Relaxed structures from a DFT study of these cases:
- a layer of atomic O on the Rh(100) surface; 10.4 O atoms/nm²
- subsurface interstitial O under the Rh(100) surface
- inward diffusion of O at the Rh(100) surface
- outward diffusion of O at the Rh(100) surface
- the transition state for diffusion of O into the Rh(100) surface

They can include metastable forms, forms that only their symmetry keeps from distorting, and reference structures, such as a clean host or a free molecule. Many lattices were held, and may come from another functional. Learned potentials proposed many of the starting structures, and made any amorphous part.

A slab (6 O and 48 Rh atoms), relaxed in rev-vdW-DF2 with the first 16 atoms held:
54
Lattice="7.6136 0 0 0 7.6136 0 0 0 23" pbc="T T F"
Rh 1.903 0 5.5
Rh 5.71 0 5.5
Rh 0 1.903 5.5
Rh 3.807 1.903 5.5
Rh 1.903 3.807 5.5
Rh 5.71 3.807 5.5
Rh 0 5.71 5.5
Rh 3.807 5.71 5.5
Rh 0 0 7.403
Rh 3.807 0 7.403
Rh 1.903 1.903 7.403
Rh 5.71 1.903 7.403
Rh 0 3.807 7.403
Rh 3.807 3.807 7.403
Rh 1.903 5.71 7.403
Rh 5.71 5.71 7.403
Rh 5.708 0.002 9.299
Rh 0.004 1.9 9.296
Rh 3.805 1.905 9.305
Rh 1.901 3.809 9.299
Rh 5.713 3.805 9.304
Rh 3.811 5.706 9.296
Rh 7.612 5.712 9.305
Rh 1.906 7.611 9.304
Rh 7.601 0 11.215
Rh 1.903 1.916 11.215
Rh 5.718 1.902 11.218
Rh 0.001 3.799 11.218
Rh 3.794 3.807 11.215
Rh 1.912 5.709 11.218
Rh 5.71 5.723 11.215
Rh 3.808 7.606 11.218
Rh 5.716 3.801 13.032
Rh 1.909 7.608 13.032
Rh 3.799 1.911 13.072
Rh 7.611 1.907 13.111
Rh 3.804 5.713 13.111
Rh 7.606 5.718 13.072
Rh 1.908 3.803 13.183
Rh 5.715 7.609 13.183
Rh 1.985 1.843 15.056
Rh 3.867 3.725 15.056
Rh 5.792 5.65 15.056
Rh 0.061 7.532 15.056
Rh 4.647 1.063 15.312
Rh 6.549 2.969 15.342
Rh 0.84 4.87 15.312
Rh 2.742 6.775 15.342
O 6.424 1.151 16.104
O 0.753 3.093 16.104
O 2.617 4.957 16.104
O 4.56 6.9 16.104
O 1.523 0.38 16.349
O 5.33 4.187 16.349

A slab (6 O and 48 Rh atoms), relaxed in rev-vdW-DF2 with the first 16 atoms held:
54
Lattice="7.6136 0 0 0 7.6136 0 0 0 23" pbc="T T F"
Rh 1.903 0 5.5
Rh 5.71 0 5.5
Rh 0 1.903 5.5
Rh 3.807 1.903 5.5
Rh 1.903 3.807 5.5
Rh 5.71 3.807 5.5
Rh 0 5.71 5.5
Rh 3.807 5.71 5.5
Rh 0 0 7.403
Rh 3.807 0 7.403
Rh 1.903 1.903 7.403
Rh 5.71 1.903 7.403
Rh 0 3.807 7.403
Rh 3.807 3.807 7.403
Rh 1.903 5.71 7.403
Rh 5.71 5.71 7.403
Rh 5.715 -0.001 9.295
Rh -0.001 1.908 9.299
Rh 3.809 1.908 9.303
Rh 1.899 3.807 9.299
Rh 5.715 3.807 9.304
Rh 0 5.706 9.304
Rh 3.808 5.706 9.295
Rh 1.899 7.611 9.303
Rh 0.002 0.015 11.212
Rh 3.801 0.006 11.19
Rh 1.889 1.918 11.228
Rh 5.71 1.891 11.223
Rh 0.009 3.797 11.246
Rh 3.792 3.805 11.212
Rh 1.916 5.71 11.223
Rh 5.708 5.713 11.198
Rh 3.815 1.883 13.041
Rh 1.924 7.605 13.041
Rh 5.687 3.82 13.059
Rh 3.813 5.707 13.137
Rh 7.601 5.734 13.059
Rh 5.714 7.607 13.137
Rh 0.003 1.899 13.154
Rh 1.908 3.803 13.154
Rh 5.749 5.671 14.979
Rh 3.892 3.76 15.05
Rh 0.046 7.528 15.05
Rh 2.003 1.804 15.181
Rh 4.669 1.072 15.35
Rh 6.552 2.995 15.299
Rh 0.812 4.868 15.299
Rh 2.735 6.751 15.349
O 6.462 1.197 16.109
O 0.694 3.112 16.122
O 2.609 4.958 16.109
O 4.576 6.844 16.092
O 1.469 0.283 16.388
O 3.524 2.337 16.388

A slab (6 O and 48 Rh atoms), relaxed in rev-vdW-DF2 with the first 16 atoms held:
54
Lattice="7.6136 0 0 0 7.6136 0 0 0 23" pbc="T T F"
Rh 1.903 0 5.5
Rh 5.71 0 5.5
Rh 0 1.903 5.5
Rh 3.807 1.903 5.5
Rh 1.903 3.807 5.5
Rh 5.71 3.807 5.5
Rh 0 5.71 5.5
Rh 3.807 5.71 5.5
Rh 0 0 7.403
Rh 3.807 0 7.403
Rh 1.903 1.903 7.403
Rh 5.71 1.903 7.403
Rh 0 3.807 7.403
Rh 3.807 3.807 7.403
Rh 1.903 5.71 7.403
Rh 5.71 5.71 7.403
Rh 1.904 0.002 9.311
Rh 5.708 0.002 9.293
Rh 3.806 1.904 9.313
Rh 7.611 1.906 9.297
Rh 1.901 3.807 9.299
Rh 5.714 3.806 9.299
Rh 3.81 5.709 9.288
Rh 7.61 5.708 9.302
Rh 7.607 -0.001 11.219
Rh 1.882 1.918 11.222
Rh 5.731 1.894 11.223
Rh 0.008 3.804 11.238
Rh 3.809 3.81 11.205
Rh 1.912 5.697 11.203
Rh 5.705 5.727 11.205
Rh 3.806 7.603 11.209
Rh 3.868 1.979 13.034
Rh 1.86 7.55 13.029
Rh 7.611 1.9 13.14
Rh 1.912 3.793 13.144
Rh 5.707 3.833 13.086
Rh 3.806 5.705 13.122
Rh 7.606 5.702 13.094
Rh 5.736 7.601 13.155
O 2.885 0.964 14.52
Rh 5.76 5.655 15.007
Rh 3.807 3.776 15.054
Rh 0.048 7.538 15.123
Rh 4.748 1.112 15.33
Rh 6.49 3.014 15.385
Rh 0.794 4.819 15.375
Rh 2.701 6.65 15.388
Rh 1.611 2.177 15.479
O 4.587 6.855 16.053
O 6.441 1.188 16.184
O 2.622 4.913 16.2
O 1.451 0.379 16.427
O 0.441 3.306 16.569

A slab (6 O and 48 Rh atoms), relaxed in rev-vdW-DF2 with the first 16 atoms held:
54
Lattice="7.6136 0 0 0 7.6136 0 0 0 23" pbc="T T F"
Rh 1.903 0 5.5
Rh 5.71 0 5.5
Rh 0 1.903 5.5
Rh 3.807 1.903 5.5
Rh 1.903 3.807 5.5
Rh 5.71 3.807 5.5
Rh 0 5.71 5.5
Rh 3.807 5.71 5.5
Rh 0 0 7.403
Rh 3.807 0 7.403
Rh 1.903 1.903 7.403
Rh 5.71 1.903 7.403
Rh 0 3.807 7.403
Rh 3.807 3.807 7.403
Rh 1.903 5.71 7.403
Rh 5.71 5.71 7.403
Rh 5.687 -0.001 9.286
Rh 3.834 1.908 9.298
Rh 7.607 1.91 9.309
Rh 1.904 3.83 9.286
Rh 5.718 3.799 9.317
Rh 3.803 5.714 9.303
Rh 7.609 5.683 9.298
Rh 1.906 7.611 9.312
Rh 2.015 2.035 11.126
Rh 7.482 7.502 11.126
Rh 3.827 3.83 11.237
Rh 1.909 5.722 11.247
Rh 5.687 5.69 11.237
Rh 3.795 7.608 11.247
Rh 5.708 1.893 11.275
Rh 0.01 3.808 11.275
O 0.936 0.968 12.322
Rh 3.803 1.913 13.138
Rh 5.673 3.843 13.15
Rh 3.841 5.675 13.118
Rh 7.604 5.714 13.138
Rh 5.709 0.008 13.216
Rh 1.895 3.808 13.216
Rh 2.1 7.417 13.377
Rh 7.441 2.076 13.465
Rh 1.981 1.858 15.14
Rh 3.833 3.773 15.078
Rh 5.743 5.684 15.078
Rh 0.046 7.536 15.14
Rh 4.643 1.077 15.418
Rh 0.827 4.875 15.418
Rh 6.433 3.084 15.518
Rh 2.874 6.643 15.621
O 6.423 1.224 16.192
O 0.679 3.094 16.192
O 2.627 4.817 16.291
O 4.7 6.89 16.291
O 1.584 0.32 16.375

A slab (6 O and 48 Rh atoms), relaxed in rev-vdW-DF2 with the first 16 atoms held:
54
Lattice="7.6136 0 0 0 7.6136 0 0 0 23" pbc="T T F"
Rh 1.903 0 5.5
Rh 5.71 0 5.5
Rh 0 1.903 5.5
Rh 3.807 1.903 5.5
Rh 1.903 3.807 5.5
Rh 5.71 3.807 5.5
Rh 0 5.71 5.5
Rh 3.807 5.71 5.5
Rh 0 0 7.403
Rh 3.807 0 7.403
Rh 1.903 1.903 7.403
Rh 5.71 1.903 7.403
Rh 0 3.807 7.403
Rh 3.807 3.807 7.403
Rh 1.903 5.71 7.403
Rh 5.71 5.71 7.403
Rh 5.707 0.003 9.223
Rh 1.906 0 9.305
Rh 0.018 1.923 9.299
Rh 3.794 1.917 9.298
Rh 1.903 3.806 9.319
Rh 5.712 3.8 9.308
Rh 0.013 5.695 9.306
Rh 3.793 5.69 9.295
Rh 0.088 0.018 11.2
Rh 3.729 0 11.209
Rh 5.709 1.984 11.223
Rh 5.703 5.619 11.192
Rh 1.896 1.927 11.281
Rh 0.022 3.811 11.292
Rh 3.782 3.8 11.265
Rh 1.905 5.708 11.265
O 5.734 7.598 11.802
Rh 1.908 7.601 13.141
Rh 3.805 1.895 13.191
Rh 7.594 1.908 13.214
Rh 1.891 3.812 13.238
Rh 5.698 3.827 13.169
Rh 3.803 5.719 13.204
Rh 7.555 5.776 13.167
Rh 5.644 0.042 13.715
Rh 3.844 3.75 15.075
Rh 1.981 1.833 15.162
Rh 5.753 5.598 15.201
Rh 0.077 7.543 15.269
Rh 6.516 2.984 15.433
Rh 0.808 4.864 15.396
Rh 2.744 6.782 15.46
Rh 4.581 1.144 15.638
O 0.727 3.086 16.177
O 2.641 4.925 16.151
O 6.419 1.214 16.308
O 4.572 6.847 16.261
O 1.563 0.396 16.509

A slab (6 O and 48 Rh atoms), relaxed in rev-vdW-DF2 with the first 16 atoms held:
54
Lattice="7.6136 0 0 0 7.6136 0 0 0 23" pbc="T T F"
Rh 1.903 0 5.5
Rh 5.71 0 5.5
Rh 0 1.903 5.5
Rh 3.807 1.903 5.5
Rh 1.903 3.807 5.5
Rh 5.71 3.807 5.5
Rh 0 5.71 5.5
Rh 3.807 5.71 5.5
Rh 0 0 7.403
Rh 3.807 0 7.403
Rh 1.903 1.903 7.403
Rh 5.71 1.903 7.403
Rh 0 3.807 7.403
Rh 3.807 3.807 7.403
Rh 1.903 5.71 7.403
Rh 5.71 5.71 7.403
Rh 1.932 0.004 9.291
Rh 5.704 0.007 9.309
Rh 0.002 1.933 9.285
Rh 3.814 1.898 9.32
Rh 1.896 3.813 9.312
Rh 5.709 3.777 9.297
Rh 0.004 5.702 9.315
Rh 3.784 5.703 9.282
Rh 0.121 0.144 11.112
Rh 5.58 5.593 11.107
Rh 3.776 3.778 11.245
Rh 1.923 1.945 11.259
Rh 5.713 1.899 11.281
Rh 0.012 3.805 11.281
Rh 1.906 5.711 11.255
Rh 3.798 7.607 11.258
O 6.637 6.696 12.283
Rh 5.686 3.818 13.133
Rh 1.917 7.608 13.105
Rh 3.776 1.928 13.157
Rh 7.603 1.907 13.192
Rh 1.928 3.771 13.235
Rh 3.794 5.72 13.183
Rh 0.156 5.558 13.361
Rh 5.562 0.152 13.5
Rh 1.976 1.836 15.149
Rh 3.853 3.763 15.083
Rh 5.744 5.658 15.096
Rh 0.047 7.531 15.189
Rh 6.517 3.004 15.411
Rh 4.58 1.173 15.54
Rh 2.733 6.792 15.464
Rh 0.856 4.85 15.58
O 6.408 1.206 16.225
O 0.709 3.044 16.218
O 2.717 4.942 16.224
O 4.585 6.892 16.174
O 1.518 0.394 16.464

A slab (6 O and 48 Rh atoms), relaxed in rev-vdW-DF2 with the first 16 atoms held:
54
Lattice="7.6136 0 0 0 7.6136 0 0 0 23" pbc="T T F"
Rh 1.903 0 5.5
Rh 5.71 0 5.5
Rh 0 1.903 5.5
Rh 3.807 1.903 5.5
Rh 1.903 3.807 5.5
Rh 5.71 3.807 5.5
Rh 0 5.71 5.5
Rh 3.807 5.71 5.5
Rh 0 0 7.403
Rh 3.807 0 7.403
Rh 1.903 1.903 7.403
Rh 5.71 1.903 7.403
Rh 0 3.807 7.403
Rh 3.807 3.807 7.403
Rh 1.903 5.71 7.403
Rh 5.71 5.71 7.403
Rh 5.717 0.004 9.307
Rh 3.808 1.922 9.283
Rh 7.607 1.901 9.31
Rh 1.906 3.811 9.313
Rh 5.713 3.787 9.297
Rh 0.02 5.708 9.3
Rh 3.803 5.701 9.305
Rh 1.884 7.613 9.284
Rh 3.685 0.129 11.119
Rh 5.807 5.606 11.132
Rh 3.8 3.786 11.231
Rh 7.61 0.002 11.252
Rh 1.864 1.939 11.255
Rh 5.722 1.902 11.264
Rh 0.028 3.792 11.267
Rh 1.912 5.712 11.254
O 4.732 6.698 12.366
Rh 3.792 1.905 13.146
Rh 5.698 3.797 13.134
Rh 0.013 5.713 13.147
Rh 1.905 7.595 13.104
Rh 0.038 1.951 13.173
Rh 1.887 3.759 13.227
Rh 5.922 0.168 13.431
Rh 3.662 5.517 13.428
Rh 5.787 5.602 15.095
Rh 1.998 1.785 15.162
Rh 3.864 3.662 15.164
Rh 0.116 7.481 15.23
Rh 6.523 2.943 15.408
Rh 0.819 4.829 15.412
Rh 4.628 1.056 15.453
Rh 2.713 6.757 15.488
O 4.602 6.804 16.143
O 6.424 1.14 16.22
O 0.723 3.043 16.158
O 2.656 4.882 16.194
O 1.547 0.402 16.534

A slab (6 O and 48 Rh atoms), relaxed in rev-vdW-DF2 with the first 16 atoms held:
54
Lattice="7.6136 0 0 0 7.6136 0 0 0 23" pbc="T T F"
Rh 1.903 0 5.5
Rh 5.71 0 5.5
Rh 0 1.903 5.5
Rh 3.807 1.903 5.5
Rh 1.903 3.807 5.5
Rh 5.71 3.807 5.5
Rh 0 5.71 5.5
Rh 3.807 5.71 5.5
Rh 0 0 7.403
Rh 3.807 0 7.403
Rh 1.903 1.903 7.403
Rh 5.71 1.903 7.403
Rh 0 3.807 7.403
Rh 3.807 3.807 7.403
Rh 1.903 5.71 7.403
Rh 5.71 5.71 7.403
Rh 5.709 0.002 9.295
Rh 3.809 1.908 9.311
Rh 7.611 1.906 9.293
Rh 1.899 3.809 9.3
Rh 5.708 3.805 9.314
Rh 3.81 5.709 9.299
Rh 7.612 5.71 9.299
Rh 1.903 7.613 9.298
Rh 7.603 0.013 11.216
Rh 1.9 1.903 11.214
Rh 5.719 1.884 11.232
Rh 0.022 3.802 11.226
Rh 3.792 3.819 11.215
Rh 1.908 5.719 11.209
Rh 5.721 5.718 11.208
Rh 3.8 7.596 11.208
Rh 3.75 1.852 13.04
Rh 5.759 3.86 13.032
Rh 0.01 1.894 13.117
Rh 1.9 3.798 13.138
Rh 0.017 5.723 13.096
Rh 3.813 5.709 13.134
Rh 1.908 7.593 13.071
Rh 5.728 7.591 13.155
O 4.763 2.832 14.625
Rh 5.762 5.648 15.037
Rh 1.972 1.898 15.111
Rh 0.053 7.543 15.071
Rh 4.58 0.924 15.347
Rh 6.657 3.032 15.341
Rh 3.464 4.122 15.345
Rh 0.819 4.892 15.387
Rh 2.709 6.717 15.437
O 6.409 1.176 16.048
O 0.747 3.101 16.2
O 4.577 6.801 16.157
O 1.522 0.419 16.351
O 2.374 5.151 16.593

A slab (6 O and 48 Rh atoms), relaxed in rev-vdW-DF2 with the first 16 atoms held:
54
Lattice="7.6136 0 0 0 7.6136 0 0 0 23" pbc="T T F"
Rh 1.903 0 5.5
Rh 5.71 0 5.5
Rh 0 1.903 5.5
Rh 3.807 1.903 5.5
Rh 1.903 3.807 5.5
Rh 5.71 3.807 5.5
Rh 0 5.71 5.5
Rh 3.807 5.71 5.5
Rh 0 0 7.403
Rh 3.807 0 7.403
Rh 1.903 1.903 7.403
Rh 5.71 1.903 7.403
Rh 0 3.807 7.403
Rh 3.807 3.807 7.403
Rh 1.903 5.71 7.403
Rh 5.71 5.71 7.403
Rh 1.904 0.001 9.299
Rh 0.004 1.903 9.299
Rh 3.808 1.911 9.308
Rh 1.9 3.805 9.299
Rh 5.706 3.805 9.307
Rh 3.812 5.709 9.298
Rh 7.611 5.708 9.3
Rh 5.711 7.612 9.299
Rh 3.804 0.008 11.199
Rh 7.609 0.004 11.21
Rh 1.891 1.911 11.229
Rh 5.715 1.885 11.248
Rh 3.804 3.798 11.22
Rh 7.604 3.796 11.214
Rh 1.909 5.713 11.197
Rh 5.717 5.721 11.218
Rh 1.925 7.592 13.038
Rh 3.817 1.907 13.118
Rh 7.6 1.907 13.136
Rh 1.869 3.798 13.093
Rh 5.698 3.792 13.106
Rh 0.009 5.71 13.059
Rh 3.823 5.728 13.055
Rh 5.712 0.004 13.18
Rh 2.021 1.812 15.031
Rh 3.622 3.976 15
Rh 5.796 5.605 14.967
Rh 0.093 7.486 15.06
Rh 0.794 4.831 15.327
Rh 2.738 6.661 15.349
Rh 6.563 2.896 15.438
Rh 4.674 0.968 15.452
O 0.764 3.018 16.054
O 4.594 6.75 16.056
O 6.52 1.005 16.197
O 4.717 2.839 16.153
O 1.574 0.342 16.317
O 2.491 4.98 16.332

A slab (6 O and 48 Rh atoms), relaxed in rev-vdW-DF2 with the first 16 atoms held:
54
Lattice="7.6136 0 0 0 7.6136 0 0 0 23" pbc="T T F"
Rh 1.903 0 5.5
Rh 5.71 0 5.5
Rh 0 1.903 5.5
Rh 3.807 1.903 5.5
Rh 1.903 3.807 5.5
Rh 5.71 3.807 5.5
Rh 0 5.71 5.5
Rh 3.807 5.71 5.5
Rh 0 0 7.403
Rh 3.807 0 7.403
Rh 1.903 1.903 7.403
Rh 5.71 1.903 7.403
Rh 0 3.807 7.403
Rh 3.807 3.807 7.403
Rh 1.903 5.71 7.403
Rh 5.71 5.71 7.403
Rh 1.905 0.008 9.316
Rh 5.686 0.005 9.29
Rh 3.803 1.901 9.323
Rh 7.61 1.931 9.293
Rh 1.902 3.782 9.274
Rh 5.717 3.81 9.321
Rh 3.836 5.711 9.269
Rh 7.602 5.709 9.322
Rh 7.485 0.139 11.137
Rh 2.047 5.566 11.093
Rh 3.832 3.777 11.237
Rh 5.698 5.726 11.241
Rh 3.798 -0.001 11.252
Rh 1.891 1.924 11.268
Rh 5.683 1.92 11.277
Rh 0.003 3.804 11.28
O 1.014 6.674 12.261
Rh 3.834 1.961 13.126
Rh 5.66 3.816 13.134
Rh 7.606 1.912 13.208
Rh 1.894 3.798 13.249
Rh 3.804 5.701 13.153
Rh 5.704 7.607 13.245
Rh 7.46 5.585 13.333
Rh 2.108 0.161 13.381
Rh 3.823 3.768 15.098
Rh 5.688 5.629 15.163
Rh 0.049 7.528 15.163
Rh 1.982 1.91 15.269
Rh 4.612 1.063 15.409
Rh 6.501 3.001 15.405
Rh 0.816 4.842 15.501
Rh 2.793 6.69 15.57
O 6.4 1.196 16.163
O 0.665 3.077 16.279
O 2.639 4.867 16.287
O 4.616 6.876 16.284
O 1.544 0.343 16.444

A slab (6 O and 48 Rh atoms), relaxed in rev-vdW-DF2 with the first 16 atoms held:
54
Lattice="7.6136 0 0 0 7.6136 0 0 0 23" pbc="T T F"
Rh 1.903 0 5.5
Rh 5.71 0 5.5
Rh 0 1.903 5.5
Rh 3.807 1.903 5.5
Rh 1.903 3.807 5.5
Rh 5.71 3.807 5.5
Rh 0 5.71 5.5
Rh 3.807 5.71 5.5
Rh 0 0 7.403
Rh 3.807 0 7.403
Rh 1.903 1.903 7.403
Rh 5.71 1.903 7.403
Rh 0 3.807 7.403
Rh 3.807 3.807 7.403
Rh 1.903 5.71 7.403
Rh 5.71 5.71 7.403
Rh 1.901 0.011 9.297
Rh 5.711 0 9.303
Rh 3.808 1.907 9.313
Rh 7.609 1.904 9.302
Rh 1.903 3.795 9.292
Rh 5.708 3.804 9.314
Rh 3.819 5.71 9.29
Rh 7.604 5.71 9.303
Rh 1.897 5.714 11.101
Rh 3.817 0.01 11.218
Rh 7.593 0.022 11.231
Rh 1.901 1.909 11.22
Rh 3.809 3.8 11.223
Rh 7.605 3.787 11.24
Rh 5.711 5.719 11.212
Rh 5.712 1.892 11.26
Rh 1.916 0.098 13.126
Rh 3.831 1.892 13.12
Rh 5.716 3.787 13.116
O 2.009 5.652 13.086
Rh 7.517 5.717 13.141
Rh 5.731 0.012 13.212
Rh 7.598 1.894 13.154
Rh 1.885 3.636 13.275
Rh 3.972 5.712 13.251
Rh 3.897 3.712 15.103
Rh 5.79 5.651 15.117
Rh 1.995 1.834 15.189
Rh 0.081 7.538 15.152
Rh 4.666 1.072 15.402
Rh 6.541 2.962 15.39
Rh 0.756 4.856 15.443
Rh 2.769 6.816 15.501
O 2.652 4.916 16.063
O 6.435 1.167 16.189
O 0.733 3.074 16.207
O 4.627 6.837 16.194
O 1.524 0.384 16.478

A slab (6 O and 48 Rh atoms), relaxed in rev-vdW-DF2 with the first 16 atoms held:
54
Lattice="7.6136 0 0 0 7.6136 0 0 0 23" pbc="T T F"
Rh 1.903 0 5.5
Rh 5.71 0 5.5
Rh 0 1.903 5.5
Rh 3.807 1.903 5.5
Rh 1.903 3.807 5.5
Rh 5.71 3.807 5.5
Rh 0 5.71 5.5
Rh 3.807 5.71 5.5
Rh 0 0 7.403
Rh 3.807 0 7.403
Rh 1.903 1.903 7.403
Rh 5.71 1.903 7.403
Rh 0 3.807 7.403
Rh 3.807 3.807 7.403
Rh 1.903 5.71 7.403
Rh 5.71 5.71 7.403
Rh 5.696 0 9.294
Rh 3.83 1.906 9.295
Rh 7.608 1.91 9.306
Rh 1.906 3.821 9.292
Rh 5.717 3.8 9.31
Rh 3.8 5.718 9.298
Rh 7.611 5.686 9.296
Rh 1.907 7.609 9.31
Rh 2.01 2.002 11.148
Rh 7.515 7.506 11.147
Rh 3.823 3.823 11.218
Rh 1.914 5.716 11.249
Rh 5.695 5.695 11.219
Rh 3.799 7.604 11.25
Rh 5.711 1.888 11.258
Rh 0.016 3.806 11.259
O 1.043 0.86 12.396
Rh 3.794 1.906 13.13
Rh 5.685 3.834 13.097
Rh 3.848 5.669 13.092
Rh 7.612 5.727 13.13
Rh 5.699 0.006 13.198
Rh 1.897 3.817 13.196
Rh 7.462 2.058 13.409
Rh 2.152 7.37 13.608
Rh 3.86 3.777 15.022
Rh 5.743 5.66 15.025
Rh 1.937 1.947 15.118
Rh 7.576 7.587 15.118
Rh 4.564 1.05 15.421
Rh 0.854 4.957 15.419
Rh 6.425 3.094 15.463
Rh 2.69 6.827 16.087
O 6.338 1.247 16.169
O 0.659 3.184 16.167
O 2.711 4.883 16.194
O 4.636 6.809 16.196
O 1.37 0.542 16.441
